Relaxed structures: P31c Si3N4(10-10) on P-4m2 InGaSb2(100) [zincblende (110)]

2 cells of Si3N4(10-10) on 3 of InGaSb2(100), with [1-210] along [011]; the film is strained by +0.7% and −2.7% in the plane and +0.7% along its normal. The learned potential PET-MAD placed the film on the substrate, for up to three pairs of terminations. DFT then relaxed up to 6 Å on each side of the interface, with the rest of the substrate held and the rest of the film rigid, and the same atoms of each slab alone.

The interface (15 Ga, 15 In, 96 N, 30 Sb and 72 Si atoms), relaxed in r2SCAN+rVV10:
228
Lattice="4.4447 6.3882 0 -8.8893 6.3882 0 0 0 56" pbc="T T F"
Sb -0.003 1.559 7.278
Sb -4.447 7.947 7.278
Sb -0.003 7.947 7.278
Ga -2.225 2.757 8.139
Ga -6.67 9.146 8.139
Ga -2.225 9.146 8.139
In 0.003 0.08 9.711
In -4.442 6.468 9.711
In 0.003 6.468 9.711
Sb -2.223 4.736 9.871
Sb 2.222 4.736 9.871
Sb -2.223 11.124 9.871
Sb 0 1.708 12.039
Ga -2.222 3.194 12.039
Ga 2.222 3.194 12.039
Sb -4.445 8.096 12.039
Sb 0 8.096 12.039
Ga -2.222 9.582 12.039
In 0 0 14.261
Sb -2.222 4.681 14.261
Sb 2.222 4.681 14.261
In -4.445 6.388 14.261
In 0 6.388 14.261
Sb -2.222 11.069 14.261
Sb 0 1.708 16.483
Ga -2.222 3.194 16.483
Ga 2.222 3.194 16.483
Sb -4.445 8.096 16.483
Sb 0 8.096 16.483
Ga -2.222 9.582 16.483
In 0 0 18.706
Sb -2.222 4.681 18.706
Sb 2.222 4.681 18.706
In -4.445 6.388 18.706
In 0 6.388 18.706
Sb -2.222 11.069 18.706
Sb 0 1.708 20.928
Ga -2.222 3.194 20.928
Ga 2.222 3.194 20.928
Sb -4.445 8.096 20.928
Sb 0 8.096 20.928
Ga -2.222 9.582 20.928
Sb 2.174 4.757 23.05
In -4.409 6.345 23.101
Sb -2.21 11.091 23.084
Sb -2.215 4.574 23.179
In -0.064 6.436 23.24
In -0.008 0.065 23.269
Sb -4.568 8.415 25.011
Ga 1.919 3.296 25.232
Ga -2.144 9.513 25.2
Ga -2.147 2.891 25.314
Sb 0.063 1.453 25.739
Sb 0.03 7.8 25.796
Sb -2.019 4.945 26.975
In -4.278 6.641 27.033
Sb 1.753 5.279 27.083
Sb -6.313 4.619 27.363
In -4.411 12.05 28.436
In -0.471 9.105 28.97
Si 0.865 4.49 29.401
Si -3.742 7.48 29.368
Si -2.275 4.65 29.538
N 1.89 3.18 29.916
N -2.705 6.239 29.987
N -8.071 6.856 30.035
N -3.418 3.562 30.148
N -0.672 4.342 30.156
N -2.627 8.704 30.197
N 1.888 5.632 30.301
N -5.183 7.532 30.269
N -0.178 7.438 30.358
Si -6.856 7.946 30.356
N -4.485 10.85 30.579
Si 2.763 4.298 30.923
Si -1.745 7.321 30.879
Si 1.015 6.699 31.305
Si -3.367 9.769 31.332
Si -8.157 5.919 31.482
Si -3.346 3.13 31.811
Si -0.621 4.256 31.92
Si -5.037 7.417 31.986
N -2.537 11.117 32.046
N 1.859 7.977 32.106
N -6.749 7.636 32.176
N -0.033 2.763 32.508
N -2.248 4.334 32.453
N 0.303 5.593 32.506
N -4.108 8.753 32.539
N 2.522 3.948 32.582
N -4.47 5.95 32.584
N -1.921 7.139 32.573
N 4.007 6.32 32.713
N -0.383 9.558 32.742
Si -1.129 1.514 33.018
Si -5.586 4.717 33.045
Si 1.572 2.605 33.081
Si -2.84 5.787 33.119
Si -1.124 8.248 33.62
Si 3.286 5.044 33.651
Si 0.484 5.809 34.204
Si -3.944 9.004 34.229
N -2.295 8.991 34.638
N -1.249 1.864 34.723
N -5.723 5.08 34.739
N 2.127 5.785 34.661
N -0.097 7.367 34.662
N -4.541 10.561 34.666
N 1.472 2.571 34.806
N -2.973 5.798 34.836
N -0.435 4.661 35.139
N -4.88 7.855 35.139
Si -0.11 2.989 35.411
Si -4.555 6.183 35.411
Si 2.677 6.978 35.775
Si -1.767 10.172 35.775
Si -1.77 5.382 35.979
Si -6.214 8.576 35.979
Si -0.107 7.78 36.343
Si -4.552 10.974 36.343
N 4.011 6.257 36.616
N -0.434 9.451 36.616
N 1.481 7.411 36.933
N -2.964 10.605 36.933
N -1.281 6.689 37
N -5.725 9.883 37
N -0.114 2.556 37.096
N -2.306 4.194 37.121
N -4.558 5.75 37.096
N -6.751 7.388 37.121
Si 0.489 1.002 37.545
Si -3.955 4.196 37.545
Si -1.138 3.443 38.138
Si -5.583 6.637 38.138
Si -1.118 6.322 38.683
Si 1.628 7.399 38.658
Si -5.562 9.516 38.683
Si -2.817 10.593 38.658
N -0.369 4.774 38.935
N -4.813 7.968 38.935
N 0.008 7.525 39.226
N -4.437 10.719 39.226
N 0.327 0.755 39.253
N -1.896 2.352 39.255
N -4.117 3.949 39.253
N -6.34 5.546 39.255
N 2.231 5.928 39.281
N -2.214 9.122 39.281
N 1.854 3.176 39.57
N -2.59 6.37 39.57
Si 1.105 4.724 39.82
Si 3.851 5.802 39.849
Si -3.34 7.918 39.82
Si -0.594 8.996 39.849
Si 1.086 1.846 40.369
Si -3.359 5.04 40.369
Si -1.731 2.598 40.962
Si -6.176 5.792 40.962
N -0.083 2.594 41.387
N -2.332 4.153 41.409
N -4.527 5.788 41.387
N -6.776 7.347 41.409
N 0.945 5.089 41.502
N -3.5 8.283 41.502
N 3.701 5.816 41.573
N -0.743 9.011 41.573
N 1.787 7.855 41.891
N -2.658 11.049 41.891
Si 2.112 6.183 42.162
Si -2.332 9.377 42.162
Si 0.455 3.784 42.526
Si -3.99 6.978 42.526
Si 0.453 8.576 42.73
Si -3.992 11.77 42.73
Si -2.329 4.586 43.094
Si -6.774 7.78 43.094
N 1.789 3.063 43.367
N -2.656 6.257 43.367
N -0.742 4.217 43.684
N -5.186 7.411 43.684
N -3.503 3.495 43.751
N 2.116 5.779 43.839
N -7.948 6.689 43.751
N -0.087 7.38 43.823
N -2.329 8.973 43.839
N -4.532 10.574 43.823
Si 2.719 4.224 44.255
Si -1.726 7.418 44.255
Si 1.071 6.666 44.867
Si -3.374 9.86 44.867
Si -0.636 4.255 45.398
Si -5.081 7.449 45.398
Si -3.377 3.136 45.481
Si -7.821 6.33 45.481
N 1.762 7.94 45.8
N -2.683 11.134 45.8
N 2.569 3.985 45.937
N -2.266 4.399 45.919
N 0.286 5.592 45.946
N -1.876 7.179 45.937
N -6.71 7.593 45.919
N -4.158 8.786 45.946
N -0.045 2.945 46.285
N -4.49 6.139 46.285
N 4.099 6.399 46.436
N -0.346 9.593 46.436
Si 1.598 2.683 46.451
Si -2.847 5.877 46.451
Si 3.31 5.041 47.107
Si -1.135 8.235 47.107
Si 2.826 7.477 47.152
Si -1.619 10.671 47.152
Si 0.58 5.866 47.624
Si -3.865 9.06 47.624
N 2.176 5.998 47.907
N -2.268 9.192 47.907
Si -0.296 3.077 48.093
Si -4.74 6.271 48.093
N 1.436 2.714 48.257
N -3.009 5.908 48.257
N -0.425 7.162 48.253
N -4.87 10.356 48.253
N -1.518 2.11 48.447
N -5.963 5.304 48.447
N -0.342 4.718 48.598
N -4.787 7.912 48.598
Si -1.468 5.938 48.78
Si -5.913 9.133 48.78

The strained slab of P31c Si3N4(10-10) alone (96 N and 72 Si atoms), relaxed in r2SCAN+rVV10:
168
Lattice="4.4447 6.3882 0 -8.8893 6.3882 0 0 0 33.6" pbc="T T F"
Si 0.745 4.277 7.269
Si -3.7 7.471 7.269
N 1.869 3.065 7.442
N -2.575 6.259 7.442
N -3.74 3.652 7.575
N -8.185 6.846 7.576
N -0.796 4.249 7.77
N 1.782 5.505 7.794
N -5.241 7.443 7.77
N -2.663 8.699 7.794
Si -2.516 4.619 7.944
Si -6.96 7.813 7.944
N -0.053 7.547 8.125
N -4.498 10.741 8.125
Si 2.794 4.215 8.415
Si -1.65 7.41 8.415
Si 1.079 6.589 8.93
Si 0.599 9.024 8.877
Si -3.365 9.783 8.93
Si -3.845 12.218 8.877
Si -0.62 4.233 9.582
Si -5.065 7.428 9.582
N 1.868 7.951 9.595
N -2.577 11.145 9.595
N -2.27 4.499 9.747
N -6.715 7.693 9.747
N -0.047 2.755 10.117
N 2.501 3.951 10.099
N 0.34 5.54 10.11
N -4.492 5.949 10.117
N -1.944 7.145 10.099
N -4.104 8.735 10.11
N 3.968 6.293 10.217
N -0.477 9.487 10.217
Si -1.157 1.49 10.543
Si -5.601 4.684 10.543
Si 1.579 2.612 10.647
Si -2.866 5.806 10.647
Si 3.284 5.031 11.175
Si -1.161 8.225 11.175
Si 0.49 5.788 11.793
Si -3.955 8.982 11.793
N 2.128 5.747 12.223
N -0.114 7.343 12.211
N -2.317 8.941 12.223
N -4.559 10.537 12.211
N -1.261 1.831 12.265
N -5.705 5.025 12.265
N 1.469 2.561 12.364
N -2.975 5.755 12.364
N -0.446 4.629 12.686
N -4.89 7.824 12.686
Si -0.12 2.957 12.958
Si -4.565 6.151 12.958
Si 2.667 6.947 13.322
Si -1.777 10.141 13.322
Si -1.78 5.35 13.526
Si -6.224 8.544 13.526
Si -0.117 7.748 13.89
Si -4.562 10.942 13.89
N 4.001 6.226 14.163
N -0.444 9.42 14.163
N -1.291 6.657 14.547
N 1.47 7.38 14.479
N -5.735 9.852 14.547
N -2.974 10.574 14.479
N -0.124 2.525 14.643
N -4.568 5.719 14.643
N -2.316 4.163 14.668
N -6.761 7.357 14.668
Si 0.479 0.971 15.092
Si -3.966 4.165 15.092
Si -1.148 3.412 15.685
Si -5.593 6.606 15.685
Si -1.128 6.291 16.23
Si 1.618 7.367 16.205
Si -5.573 9.485 16.23
Si -2.827 10.561 16.205
N -0.379 4.743 16.482
N -4.824 7.937 16.482
N 0.317 0.724 16.8
N -1.906 2.32 16.802
N -4.128 3.918 16.8
N -6.351 5.514 16.802
N 2.22 5.896 16.827
N -0.002 7.494 16.773
N -2.224 9.091 16.827
N -4.447 10.688 16.773
N 1.844 3.145 17.116
N -2.601 6.339 17.116
Si 1.094 4.692 17.367
Si 3.841 5.77 17.395
Si -3.35 7.886 17.367
Si -0.604 8.964 17.395
Si 1.076 1.814 17.916
Si -3.369 5.008 17.916
Si -1.741 2.566 18.509
Si -6.186 5.761 18.509
N -0.093 2.562 18.934
N -4.537 5.756 18.934
N -2.342 4.122 18.956
N 0.935 5.058 19.049
N -6.787 7.316 18.956
N -3.51 8.252 19.049
N 3.691 5.785 19.12
N -0.753 8.979 19.12
N 1.777 7.824 19.437
N -2.668 11.018 19.437
Si 2.102 6.151 19.709
Si -2.342 9.345 19.709
Si 0.445 3.752 20.073
Si -4 6.947 20.073
Si 0.443 8.544 20.277
Si -4.002 11.739 20.277
Si -2.34 4.554 20.641
Si -6.784 7.748 20.641
N 1.778 3.032 20.914
N -2.666 6.226 20.914
N -0.752 4.186 21.23
N -5.197 7.38 21.23
N -3.513 3.463 21.298
N -7.958 6.657 21.298
N 2.105 5.748 21.386
N -0.097 7.349 21.37
N -2.339 8.942 21.386
N -4.542 10.543 21.37
Si 2.708 4.193 21.802
Si -1.736 7.387 21.802
Si 1.061 6.635 22.414
Si -3.384 9.829 22.414
Si -0.646 4.224 22.944
Si -5.091 7.418 22.944
Si -3.387 3.104 23.027
Si -7.832 6.298 23.027
N 1.752 7.908 23.346
N -2.693 11.102 23.346
N 2.559 3.953 23.484
N -2.276 4.367 23.466
N 0.276 5.56 23.493
N -1.886 7.147 23.484
N -6.72 7.561 23.466
N -4.168 8.754 23.493
N -0.056 2.913 23.832
N -4.5 6.107 23.832
Si 1.588 2.652 23.998
Si -2.857 5.846 23.998
N 4.088 6.368 23.983
N -0.356 9.562 23.983
Si 3.3 5.01 24.653
Si 2.816 7.446 24.699
Si -1.145 8.204 24.653
Si -1.629 10.64 24.699
Si 0.57 5.834 25.171
Si -3.875 9.028 25.171
N 2.166 5.967 25.454
N -2.278 9.161 25.454
Si -0.306 3.046 25.64
Si -4.751 6.24 25.64
N 1.425 2.683 25.803
N -3.019 5.877 25.803
N -0.435 7.13 25.799
N -4.88 10.324 25.799
N -1.529 2.078 25.994
N -5.973 5.272 25.994
N -0.352 4.686 26.145
N -4.797 7.88 26.145
Si -1.478 5.907 26.327
Si -5.923 9.101 26.327

The interface (15 Ga, 15 In, 96 N, 30 Sb and 72 Si atoms), relaxed in r2SCAN+rVV10:
228
Lattice="4.4447 6.3882 0 -8.8893 6.3882 0 0 0 56" pbc="T T F"
Sb -2.229 4.46 7.234
Sb 2.215 4.46 7.234
Sb -2.229 10.848 7.234
In -4.452 5.939 7.984
In -0.007 5.939 7.984
In -4.452 12.327 7.984
Ga -2.217 3.246 9.616
Ga 2.228 3.246 9.616
Ga -2.217 9.634 9.616
Sb 0.003 1.752 9.676
Sb -4.441 8.14 9.676
Sb 0.003 8.14 9.676
In 0 0 11.893
Sb -2.222 4.681 11.893
Sb 2.222 4.681 11.893
In -4.445 6.388 11.893
In 0 6.388 11.893
Sb -2.222 11.069 11.893
Sb 0 1.708 14.116
Ga -2.222 3.194 14.116
Ga 2.222 3.194 14.116
Sb -4.445 8.096 14.116
Sb 0 8.096 14.116
Ga -2.222 9.582 14.116
In 0 0 16.338
Sb -2.222 4.681 16.338
Sb 2.222 4.681 16.338
In -4.445 6.388 16.338
In 0 6.388 16.338
Sb -2.222 11.069 16.338
Sb 0 1.708 18.56
Ga -2.222 3.194 18.56
Ga 2.222 3.194 18.56
Sb -4.445 8.096 18.56
Sb 0 8.096 18.56
Ga -2.222 9.582 18.56
In 0 0 20.783
Sb -2.222 4.681 20.783
Sb 2.222 4.681 20.783
In -4.445 6.388 20.783
In 0 6.388 20.783
Sb -2.222 11.069 20.783
Sb -0.006 8.246 22.932
Ga -6.651 9.48 22.91
Ga -2.187 3.27 23.015
Sb -4.434 8.025 23.047
Sb -0.016 1.674 23.073
Ga -2.29 9.677 23.082
In -4.256 12.405 25.012
Sb 2.171 4.635 25.078
Sb -2.2 4.888 25.105
In 0.077 6.534 25.097
In -4.636 6.296 25.298
Sb -2.147 10.703 25.561
Ga -1.57 3.315 27.085
Ga 0.909 3.614 27.142
Sb -4.494 8.106 27.417
Sb 0.908 7.916 27.49
Sb 3.159 6.415 28.761
Si -1.757 4.223 29.302
Si -6.069 7.48 29.393
Ga -0.532 9.129 29.375
Si 1.302 3.971 29.498
Si -3.147 7.227 29.524
N -2.752 5.566 29.772
N -7.165 8.746 29.88
N 2.422 5.124 30.139
N -0.273 4.292 30.192
N -7.214 6.303 30.179
N -1.92 8.213 30.209
N -2.887 3.118 30.283
N -0.859 1.256 30.356
N -5.254 4.383 30.355
N -4.647 7.468 30.358
Si 0.774 1.258 30.805
Si -3.676 4.579 30.85
Si -2.032 2.04 31.336
Si -6.454 5.188 31.258
Si 2.364 5.542 31.834
Si -0.351 4.424 31.924
Si -2.087 8.725 31.859
Si -4.785 7.588 32.045
N 1.596 7.096 32.085
N -2.862 10.28 32.06
N 0.917 1.516 32.511
N -1.291 3.091 32.513
N 1.277 4.337 32.46
N -3.496 4.755 32.547
N -0.958 5.913 32.512
N -5.755 6.243 32.522
N -5.418 9.094 32.541
N -3.158 7.564 32.584
N -0.577 8.701 32.733
N -5.037 11.881 32.721
Si 0.151 7.141 33.035
Si -4.295 10.323 33.027
Si 1.859 2.854 33.092
Si -2.554 6.071 33.127
Si 0.161 0.409 33.6
Si -4.275 3.62 33.604
Si -1.467 2.839 34.208
Si -5.924 6.019 34.211
N -0.875 1.278 34.648
N -3.118 2.848 34.621
N -7.573 6.042 34.628
N -5.321 4.467 34.656
N 0.287 6.763 34.724
N -4.16 9.96 34.724
N -2.444 6.013 34.838
N -6.901 9.213 34.817
N -0.539 3.976 35.131
N -4.984 7.17 35.131
Si -0.864 5.648 35.403
Si -5.309 8.842 35.403
Si 0.793 8.047 35.767
Si -3.652 11.241 35.767
Si 0.795 3.255 35.971
Si -3.65 6.449 35.971
Si -0.867 0.857 36.335
Si -5.312 4.051 36.335
N -0.541 8.768 36.608
N -4.986 11.962 36.608
N 1.99 7.614 36.925
N -2.455 10.808 36.925
N 0.306 1.948 36.992
N -4.138 5.142 36.992
N 1.332 4.442 37.113
N -0.861 6.08 37.088
N -3.113 7.636 37.113
N -5.305 9.274 37.088
Si 2.981 4.44 37.537
Si -1.464 7.634 37.537
Si 0.164 5.193 38.13
Si -4.281 8.387 38.13
Si 1.842 7.626 38.65
Si -2.602 10.82 38.65
Si 0.143 2.314 38.675
Si -4.301 5.508 38.675
N -0.606 3.862 38.926
N -5.051 7.057 38.926
N -0.982 1.111 39.218
N -5.427 4.306 39.218
N 3.143 4.687 39.245
N 0.921 6.285 39.247
N -1.302 7.881 39.245
N -3.523 9.479 39.247
N -3.205 2.708 39.272
N -7.65 5.903 39.272
N -2.829 5.46 39.561
N -7.273 8.655 39.561
Si -2.079 3.913 39.812
Si 4.064 6.029 39.841
Si -6.524 7.107 39.812
Si -0.381 9.223 39.841
Si 2.384 3.597 40.361
Si -2.061 6.791 40.361
Si 0.757 6.039 40.954
Si -3.688 9.233 40.954
N 1.357 4.483 41.401
N -0.892 6.043 41.379
N -3.087 7.677 41.401
N -5.336 9.237 41.379
N -1.919 3.547 41.494
N -6.364 6.742 41.494
N -0.231 9.208 41.565
N -4.676 12.402 41.565
N 1.683 7.17 41.882
N -2.761 10.364 41.882
Si -3.087 2.454 42.154
Si -7.531 5.648 42.154
Si -1.43 4.853 42.518
Si -5.874 8.047 42.518
Si 3.017 6.449 42.722
Si -1.427 9.643 42.722
Si 1.355 4.051 43.086
Si -3.09 7.245 43.086
N -2.763 5.573 43.359
N -7.208 8.768 43.359
N -0.233 4.42 43.676
N 2.529 5.142 43.743
N -4.677 7.614 43.676
N -1.916 8.336 43.743
N -0.887 1.256 43.815
N -3.09 2.857 43.831
N -5.332 4.45 43.815
N -7.535 6.051 43.831
Si 0.751 1.218 44.247
Si -3.693 4.412 44.247
Si -2.045 1.97 44.859
Si -6.49 5.165 44.859
Si -0.338 4.381 45.389
Si -4.783 7.575 45.389
Si 2.402 5.501 45.473
Si -2.042 8.695 45.473
N 1.708 7.085 45.791
N -2.737 10.279 45.791
N 0.901 1.458 45.929
N -1.261 3.045 45.938
N 1.291 4.238 45.911
N -3.543 4.652 45.929
N -5.705 6.239 45.938
N -3.153 7.432 45.911
N -0.929 5.692 46.277
N -5.374 8.886 46.277
Si 1.872 2.759 46.443
Si -2.572 5.953 46.443
N -0.628 8.625 46.428
N -5.073 11.82 46.428
Si 0.16 0.401 47.098
Si -4.285 3.595 47.098
Si 0.645 7.548 47.144
Si -3.8 10.742 47.144
Si -1.554 2.771 47.616
Si -5.999 5.965 47.616
N -3.151 2.638 47.899
N -7.596 5.832 47.899
Si -0.679 5.559 48.085
Si -5.123 8.753 48.085
N -0.55 1.475 48.245
N -4.994 4.669 48.245
N -2.41 5.922 48.248
N -6.855 9.116 48.248
N 0.544 6.527 48.439
N -3.901 9.721 48.439
N -0.632 3.919 48.59
N -5.077 7.113 48.59
Si 0.493 2.698 48.772
Si -3.951 5.892 48.772

The interface (15 Ga, 15 In, 96 N, 30 Sb and 72 Si atoms), relaxed in r2SCAN+rVV10:
228
Lattice="4.4447 6.3882 0 -8.8893 6.3882 0 0 0 56" pbc="T T F"
Sb -0.003 1.559 7.006
Sb -4.447 7.947 7.006
Sb -0.003 7.947 7.006
Ga -2.225 2.757 7.866
Ga -6.67 9.146 7.866
Ga -2.225 9.146 7.866
In 0.003 0.08 9.439
In -4.442 6.468 9.439
In 0.003 6.468 9.439
Sb -2.223 4.736 9.599
Sb 2.222 4.736 9.599
Sb -2.223 11.124 9.599
Sb 0 1.708 11.767
Ga -2.222 3.194 11.767
Ga 2.222 3.194 11.767
Sb -4.445 8.096 11.767
Sb 0 8.096 11.767
Ga -2.222 9.582 11.767
In 0 0 13.989
Sb -2.222 4.681 13.989
Sb 2.222 4.681 13.989
In -4.445 6.388 13.989
In 0 6.388 13.989
Sb -2.222 11.069 13.989
Sb 0 1.708 16.211
Ga -2.222 3.194 16.211
Ga 2.222 3.194 16.211
Sb -4.445 8.096 16.211
Sb 0 8.096 16.211
Ga -2.222 9.582 16.211
In 0 0 18.434
Sb -2.222 4.681 18.434
Sb 2.222 4.681 18.434
In -4.445 6.388 18.434
In 0 6.388 18.434
Sb -2.222 11.069 18.434
Sb 0 1.708 20.656
Ga -2.222 3.194 20.656
Ga 2.222 3.194 20.656
Sb -4.445 8.096 20.656
Sb 0 8.096 20.656
Ga -2.222 9.582 20.656
In -0.063 6.286 22.731
Sb -2.262 4.612 22.887
Sb 2.201 4.676 22.851
Sb -2.192 11.122 22.911
In -4.448 12.763 22.904
In -4.418 6.469 22.974
Sb 0.039 8.192 24.731
Ga -2.009 2.902 24.951
Ga 2.245 3.309 25.124
Sb -4.41 8.247 25.203
Ga -2.143 9.668 25.181
Sb 0.186 1.527 25.272
In -0.564 6.336 26.598
Sb -2.789 4.678 26.661
Sb 1.767 4.854 27.237
Sb -5.771 4.722 27.514
In -0.684 0.499 27.777
In -4.649 7.424 27.873
N -1.193 7.357 28.446
N -3.09 2.262 28.633
N -6.79 7.887 28.588
N -4.842 9.518 28.627
N -2.176 4.827 28.679
N -3.27 11.85 28.687
Si -6.509 9.471 29.048
Si -2.53 6.484 29.078
Si 0.155 7.773 29.269
Si -3.964 10.569 29.452
Si -2.574 3.5 29.663
Si -7.127 6.721 29.726
Si -5.347 4.378 30.237
Si -0.899 1.17 30.286
N -1.417 2.779 30.731
N 1.933 3.546 30.702
N -5.909 5.955 30.717
N -3.738 4.231 30.789
N -2.636 6.766 30.8
N 0.704 1.032 30.9
N 0.025 7.596 30.958
N -1.96 9.606 31.087
N -4.369 10.852 31.054
N 2.526 6.412 31.17
Si 2.891 4.758 31.503
Si -1.581 7.926 31.496
Si 1.321 2.329 31.831
Si -3.159 5.483 31.845
Si 1.271 7.178 32.077
Si -3.151 10.377 32.13
Si -1.435 3.172 32.415
Si -5.89 6.373 32.412
N -1.809 4.83 32.712
N -6.23 8.032 32.708
N 0.16 2.849 33.014
N -4.312 6.002 33.019
N -2.6 2.068 33.083
N -7.024 5.262 33.098
N 2.886 4.327 33.179
N 0.739 6.004 33.23
N -1.536 7.54 33.181
N -3.689 9.194 33.248
Si -0.912 5.983 33.634
Si -5.35 9.179 33.639
Si 1.908 5.239 34.236
Si -2.523 8.428 34.248
Si 0.26 2.795 34.751
Si -4.184 5.989 34.751
Si 1.959 8.106 34.776
Si -2.485 11.3 34.776
N 2.708 6.558 35.028
N -1.736 9.752 35.028
N -1.36 2.921 35.32
N 1.181 4.136 35.348
N -1.04 5.733 35.346
N -5.804 6.115 35.32
N -3.263 7.33 35.348
N -5.485 8.927 35.346
N 0.863 1.324 35.374
N -3.582 4.518 35.374
N 0.487 8.154 35.663
N -3.958 11.348 35.663
Si -1.961 4.391 35.942
Si 4.182 6.508 35.913
Si -6.406 7.586 35.942
Si -0.263 9.702 35.913
Si -0.282 6.824 36.462
Si -4.726 10.018 36.462
Si 1.346 4.382 37.056
Si -3.099 7.576 37.056
N 2.994 4.378 37.481
N 0.745 5.937 37.503
N -1.45 7.572 37.481
N -3.699 9.131 37.503
N -0.423 0.485 37.595
N -4.867 3.679 37.595
N -2.111 4.406 37.666
N -6.556 7.6 37.666
N 0.419 3.251 37.984
N -4.026 6.445 37.984
Si 0.745 1.579 38.256
Si -3.7 4.773 38.256
Si 3.532 5.568 38.62
Si -0.912 8.762 38.62
Si -0.915 3.972 38.824
Si -5.359 7.166 38.824
Si 0.748 6.37 39.187
Si -3.697 9.564 39.187
N 0.421 8.041 39.461
N -4.024 11.235 39.461
N -0.426 5.279 39.845
N 2.335 6.001 39.777
N -4.871 8.473 39.845
N -2.11 9.195 39.777
N 0.741 1.146 39.941
N -3.704 4.34 39.941
N -1.451 2.784 39.965
N -5.896 5.978 39.965
Si -3.101 2.786 40.39
Si -7.545 5.98 40.39
Si -0.283 2.033 40.982
Si -4.728 5.227 40.982
Si -0.263 4.912 41.527
Si 2.483 5.989 41.502
Si -4.708 8.106 41.527
Si -1.962 9.183 41.502
N 0.486 3.364 41.779
N -3.959 6.558 41.779
N -1.041 0.942 42.099
N -3.263 2.539 42.097
N -5.486 4.136 42.099
N 3.085 4.518 42.125
N -7.707 5.733 42.097
N 0.863 6.115 42.071
N -1.359 7.712 42.125
N -3.582 9.309 42.071
N -1.736 4.96 42.414
N -6.18 8.154 42.414
Si 1.959 3.314 42.664
Si -2.485 6.508 42.664
Si 0.261 7.586 42.693
Si -4.184 10.78 42.693
Si -2.504 3.63 43.214
Si -6.949 6.824 43.214
Si -0.932 1.201 43.814
Si -5.377 4.395 43.814
N 0.738 1.194 44.186
N -3.707 4.388 44.186
N -1.513 2.759 44.284
N 1.832 3.689 44.328
N -5.958 5.953 44.284
N -2.612 6.883 44.328
N 0.154 7.625 44.427
N -4.29 10.819 44.427
N 2.565 6.474 44.727
N -1.88 9.668 44.727
Si 2.997 4.834 44.934
Si -1.448 8.028 44.934
Si 1.304 2.37 45.293
Si -3.141 5.564 45.293
Si 1.242 7.114 45.719
Si -3.202 10.308 45.719
Si -1.486 3.174 45.971
Si -5.931 6.368 45.971
N -1.863 4.848 46.221
N -6.307 8.042 46.221
N 0.135 2.812 46.446
N -4.309 6.007 46.446
N 3.116 4.549 46.578
N -1.329 7.743 46.578
N -2.498 1.977 46.76
N -6.942 5.171 46.76
N 0.625 5.875 46.898
N -3.82 9.069 46.898
Si -1.101 6.133 47.133
Si -5.545 9.327 47.133
Si 2.04 5.155 47.801
Si -2.404 8.349 47.801
Si 0.514 2.825 48.113
Si -3.931 6.019 48.113
Si -1.812 1.478 48.306
Si -6.257 4.672 48.306
N 2.06 3.408 48.416
N -2.384 6.602 48.416
N 2.583 6.332 48.812
N -1.861 9.526 48.812
N -0.809 2.609 49.011
N -5.253 5.803 49.011
